Relaxed structures from a DFT study of interstitial O at the coincidence interface of Si-terminated CoSi2(111) with two sheets of graphene

They can include metastable forms and reference structures, such as a clean host or a free molecule. Learned potentials proposed many of the starting structures, and made any amorphous part.

A slab (C84Co36OSi72), relaxed in r2SCAN+rVV10 with the first 69 atoms held:
193
Lattice="5.6295 9.7506 0 -11.259 0 0 0 0 30.24" pbc="T T F"
C -9.938 0.454 9.83
C -2.432 0.453 9.834
C -4.844 0.918 9.834
C -1.091 0.918 9.83
C -7.257 1.382 9.833
C -3.504 1.382 9.837
C -9.669 1.847 9.827
C -5.916 1.847 9.832
C -8.33 2.31 9.832
C -0.823 2.311 9.827
C -3.235 2.775 9.834
C 0.517 2.775 9.83
C -5.648 3.239 9.827
C -1.894 3.239 9.832
C -8.061 3.704 9.834
C -4.308 3.704 9.83
C -6.72 4.168 9.83
C 0.786 4.169 9.834
C -1.627 4.632 9.833
C 2.126 4.632 9.837
C -4.04 5.097 9.827
C -0.287 5.098 9.832
C -6.452 5.561 9.827
C -2.7 5.56 9.832
C -5.112 6.025 9.83
C 2.394 6.025 9.834
C -0.019 6.489 9.827
C 3.735 6.489 9.832
C -2.432 6.954 9.834
C 1.321 6.954 9.83
C -4.844 7.419 9.834
C -1.091 7.419 9.83
C -3.504 7.883 9.837
C 4.002 7.883 9.833
C -5.916 8.348 9.832
C 1.59 8.347 9.827
C -0.823 8.812 9.827
C 2.929 8.811 9.832
C -3.236 9.276 9.834
C 0.517 9.275 9.83
C -1.895 9.74 9.832
C 5.611 9.74 9.827
Si -9.134 0.296 13.237
Si -5.378 0.299 13.237
Si -1.629 0.3 13.237
Si -3.504 3.547 13.237
Si 0.252 3.55 13.237
Si -7.258 3.551 13.237
Si -5.378 6.8 13.237
Si -1.629 6.801 13.237
Si 2.125 6.797 13.237
Co -9.133 2.464 13.892
Co -5.382 2.466 13.892
Co -1.626 2.467 13.892
Co -7.255 5.717 13.892
Co -3.503 5.714 13.892
Co 0.248 5.716 13.892
Co -5.382 8.966 13.892
Co -1.626 8.968 13.892
Co 2.126 8.964 13.892
Si -7.257 1.382 14.658
Si -3.504 1.382 14.655
Si 0.249 1.382 14.657
Si -5.38 4.632 14.657
Si -1.627 4.632 14.658
Si 2.126 4.632 14.655
Si -3.504 7.883 14.655
Si 0.249 7.883 14.657
Si 4.002 7.883 14.658
O -5.136 9.276 4.863
C -0.076 0.02 6.1
C -4.568 8.784 6.101
C -8.617 0.911 6.389
C 0.225 1.424 6.358
C -9.705 1.855 6.387
C -6.198 6.949 6.387
C -4.869 7.379 6.359
C 3.973 7.893 6.389
C -3.222 9.285 6.36
C 4.209 9.27 6.36
C -6.211 0.456 6.497
C -2.465 0.452 6.463
C -4.87 0.921 6.51
C -7.28 1.383 6.465
C -2.192 1.851 6.47
C -4.602 2.308 6.505
C -0.846 2.325 6.461
C -7.012 2.775 6.478
C -3.256 2.77 6.501
C -5.675 3.235 6.496
C 1.83 3.247 6.458
C -8.085 3.709 6.472
C -0.58 3.715 6.5
C -2.989 4.167 6.509
C 0.762 4.174 6.486
C -5.405 4.63 6.486
C -1.655 4.637 6.51
C -7.817 5.095 6.472
C -4.064 5.088 6.5
C -6.474 5.557 6.458
C 1.031 5.569 6.496
C -1.388 6.034 6.501
C 2.368 6.029 6.478
C -3.798 6.479 6.462
C -0.041 6.496 6.505
C -2.451 6.953 6.47
C 2.636 7.421 6.464
C 0.227 7.883 6.51
C 1.567 8.348 6.496
C -2.178 8.352 6.463
C -0.841 8.814 6.505
C 1.827 9.74 6.504
Si -9.135 2.463 16.178
Si -5.382 2.464 16.178
Si -1.628 2.464 16.178
Si -7.258 5.714 16.178
Si -3.505 5.714 16.178
Si 0.248 5.714 16.178
Si -5.382 8.964 16.178
Si -1.628 8.964 16.178
Si 2.125 8.964 16.178
Co -7.257 1.381 16.955
Co -3.504 1.381 16.953
Co 0.249 1.381 16.954
Co -5.381 4.631 16.954
Co -1.628 4.631 16.955
Co 2.125 4.631 16.953
Co -3.504 7.881 16.953
Co 0.249 7.881 16.954
Co 4.002 7.881 16.955
Si -9.134 0.297 17.687
Si -5.381 0.298 17.687
Si -1.628 0.298 17.687
Si -7.257 3.548 17.687
Si -3.504 3.547 17.687
Si 0.249 3.548 17.687
Si -5.381 6.798 17.687
Si -1.628 6.798 17.687
Si 2.125 6.798 17.687
Si -7.27 1.369 19.256
Si -3.517 1.369 19.255
Si 0.236 1.369 19.256
Si -5.394 4.619 19.256
Si -1.641 4.619 19.256
Si 2.112 4.619 19.255
Si -3.517 7.869 19.255
Si 0.236 7.869 19.256
Si 3.989 7.869 19.256
Co -9.147 0.285 19.988
Co -5.394 0.286 19.988
Co -1.641 0.286 19.988
Co -7.27 3.536 19.988
Co -3.517 3.536 19.988
Co 0.236 3.536 19.988
Co -5.394 6.786 19.988
Co -1.641 6.786 19.988
Co 2.112 6.786 19.988
Si -9.146 2.453 20.762
Si -5.393 2.453 20.762
Si -1.64 2.453 20.762
Si -7.27 5.703 20.762
Si -3.517 5.703 20.762
Si 0.236 5.703 20.762
Si -5.393 8.953 20.762
Si -1.64 8.953 20.762
Si 2.113 8.953 20.762
Si -9.147 0.285 22.29
Si -5.394 0.285 22.29
Si -1.641 0.285 22.29
Si -7.271 3.535 22.29
Si -3.518 3.535 22.29
Si 0.235 3.535 22.29
Si -5.394 6.785 22.29
Si -1.641 6.785 22.29
Si 2.112 6.785 22.29
Co -9.148 2.45 23.045
Co -5.395 2.45 23.045
Co -1.642 2.45 23.045
Co -7.271 5.701 23.045
Co -3.518 5.701 23.045
Co 0.235 5.701 23.045
Co -5.395 8.951 23.045
Co -1.642 8.951 23.045
Co 2.111 8.951 23.045
Si -7.272 1.367 23.7
Si -3.519 1.367 23.7
Si 0.235 1.367 23.7
Si -5.395 4.617 23.7
Si -1.642 4.617 23.7
Si 2.111 4.617 23.7
Si -3.519 7.867 23.7
Si 0.234 7.867 23.7
Si 3.987 7.867 23.7

A slab (C84Co36Si72), relaxed in r2SCAN+rVV10 with the first 69 atoms held:
192
Lattice="5.6295 9.7506 0 -11.259 0 0 0 0 30.24" pbc="T T F"
C -9.938 0.454 9.83
C -2.432 0.453 9.834
C -4.844 0.918 9.834
C -1.091 0.918 9.83
C -7.257 1.382 9.833
C -3.504 1.382 9.837
C -9.669 1.847 9.827
C -5.916 1.847 9.832
C -8.33 2.31 9.832
C -0.823 2.311 9.827
C -3.235 2.775 9.834
C 0.517 2.775 9.83
C -5.648 3.239 9.827
C -1.894 3.239 9.832
C -8.061 3.704 9.834
C -4.308 3.704 9.83
C -6.72 4.168 9.83
C 0.786 4.169 9.834
C -1.627 4.632 9.833
C 2.126 4.632 9.837
C -4.04 5.097 9.827
C -0.287 5.098 9.832
C -6.452 5.561 9.827
C -2.7 5.56 9.832
C -5.112 6.025 9.83
C 2.394 6.025 9.834
C -0.019 6.489 9.827
C 3.735 6.489 9.832
C -2.432 6.954 9.834
C 1.321 6.954 9.83
C -4.844 7.419 9.834
C -1.091 7.419 9.83
C -3.504 7.883 9.837
C 4.002 7.883 9.833
C -5.916 8.348 9.832
C 1.59 8.347 9.827
C -0.823 8.812 9.827
C 2.929 8.811 9.832
C -3.236 9.276 9.834
C 0.517 9.275 9.83
C -1.895 9.74 9.832
C 5.611 9.74 9.827
Si -9.134 0.296 13.237
Si -5.378 0.299 13.237
Si -1.629 0.3 13.237
Si -3.504 3.547 13.237
Si 0.252 3.55 13.237
Si -7.258 3.551 13.237
Si -5.378 6.8 13.237
Si -1.629 6.801 13.237
Si 2.125 6.797 13.237
Co -9.133 2.464 13.892
Co -5.382 2.466 13.892
Co -1.626 2.467 13.892
Co -7.255 5.717 13.892
Co -3.503 5.714 13.892
Co 0.248 5.716 13.892
Co -5.382 8.966 13.892
Co -1.626 8.968 13.892
Co 2.126 8.964 13.892
Si -7.257 1.382 14.658
Si -3.504 1.382 14.655
Si 0.249 1.382 14.657
Si -5.38 4.632 14.657
Si -1.627 4.632 14.658
Si 2.126 4.632 14.655
Si -3.504 7.883 14.655
Si 0.249 7.883 14.657
Si 4.002 7.883 14.658
C -6.336 0.404 6.458
C -2.583 0.404 6.459
C -8.749 0.869 6.458
C -4.996 0.869 6.458
C -7.409 1.333 6.459
C 0.098 1.333 6.458
C -9.821 1.797 6.458
C -2.315 1.797 6.458
C -4.728 2.262 6.458
C -0.975 2.261 6.458
C -7.14 2.726 6.458
C -3.388 2.726 6.459
C -5.8 3.19 6.458
C 1.706 3.19 6.458
C -8.213 3.654 6.459
C -0.707 3.654 6.458
C -3.119 4.119 6.458
C 0.634 4.119 6.459
C -5.532 4.583 6.458
C -1.779 4.583 6.459
C -7.945 5.047 6.458
C -4.192 5.047 6.458
C -6.604 5.512 6.458
C 0.902 5.512 6.458
C -1.511 5.976 6.458
C 2.242 5.976 6.459
C -3.923 6.44 6.458
C -0.171 6.44 6.458
C -6.336 6.905 6.458
C -2.583 6.905 6.459
C -4.996 7.369 6.458
C 2.51 7.369 6.458
C 0.098 7.833 6.458
C 3.85 7.833 6.459
C -2.315 8.298 6.458
C 1.438 8.297 6.458
C -4.728 8.762 6.458
C -0.975 8.762 6.458
C -3.388 9.226 6.459
C 4.119 9.226 6.458
C 1.706 9.691 6.458
C 5.459 9.69 6.458
Si -9.134 2.464 16.178
Si -5.382 2.464 16.178
Si -1.628 2.464 16.178
Si -7.257 5.715 16.178
Si -3.505 5.714 16.178
Si 0.248 5.714 16.178
Si -5.382 8.964 16.178
Si -1.628 8.965 16.178
Si 2.125 8.964 16.178
Co -7.257 1.381 16.955
Co -3.504 1.381 16.953
Co 0.249 1.381 16.954
Co -5.38 4.631 16.954
Co -1.627 4.631 16.955
Co 2.126 4.631 16.953
Co -3.504 7.882 16.953
Co 0.249 7.882 16.954
Co 4.002 7.882 16.955
Si -9.134 0.298 17.687
Si -5.38 0.298 17.687
Si -1.628 0.298 17.687
Si -7.257 3.548 17.687
Si -3.504 3.548 17.687
Si 0.249 3.548 17.687
Si -5.38 6.798 17.687
Si -1.628 6.798 17.687
Si 2.126 6.798 17.687
Si -7.27 1.37 19.256
Si -3.516 1.37 19.254
Si 0.236 1.37 19.256
Si -5.393 4.62 19.256
Si -1.64 4.62 19.256
Si 2.113 4.62 19.255
Si -3.516 7.87 19.254
Si 0.237 7.87 19.256
Si 3.99 7.87 19.256
Co -9.146 0.286 19.988
Co -5.393 0.286 19.988
Co -1.64 0.286 19.988
Co -7.27 3.537 19.988
Co -3.517 3.536 19.988
Co 0.237 3.536 19.988
Co -5.393 6.787 19.988
Co -1.64 6.787 19.988
Co 2.113 6.786 19.988
Si -9.145 2.454 20.762
Si -5.392 2.454 20.762
Si -1.639 2.454 20.762
Si -7.269 5.704 20.762
Si -3.516 5.704 20.762
Si 0.237 5.704 20.762
Si -5.392 8.954 20.762
Si -1.639 8.954 20.762
Si 2.114 8.954 20.762
Si -9.146 0.285 22.29
Si -5.393 0.285 22.29
Si -1.64 0.285 22.29
Si -7.27 3.536 22.29
Si -3.517 3.536 22.29
Si 0.236 3.536 22.29
Si -5.393 6.786 22.29
Si -1.64 6.786 22.29
Si 2.113 6.786 22.29
Co -9.147 2.451 23.044
Co -5.394 2.451 23.044
Co -1.641 2.451 23.044
Co -7.27 5.701 23.044
Co -3.517 5.702 23.044
Co 0.236 5.701 23.045
Co -5.394 8.952 23.045
Co -1.64 8.952 23.044
Co 2.113 8.952 23.045
Si -7.271 1.368 23.7
Si -3.517 1.368 23.7
Si 0.235 1.368 23.7
Si -5.394 4.618 23.7
Si -1.641 4.618 23.7
Si 2.112 4.618 23.7
Si -3.517 7.868 23.7
Si 0.236 7.868 23.7
Si 3.989 7.868 23.7
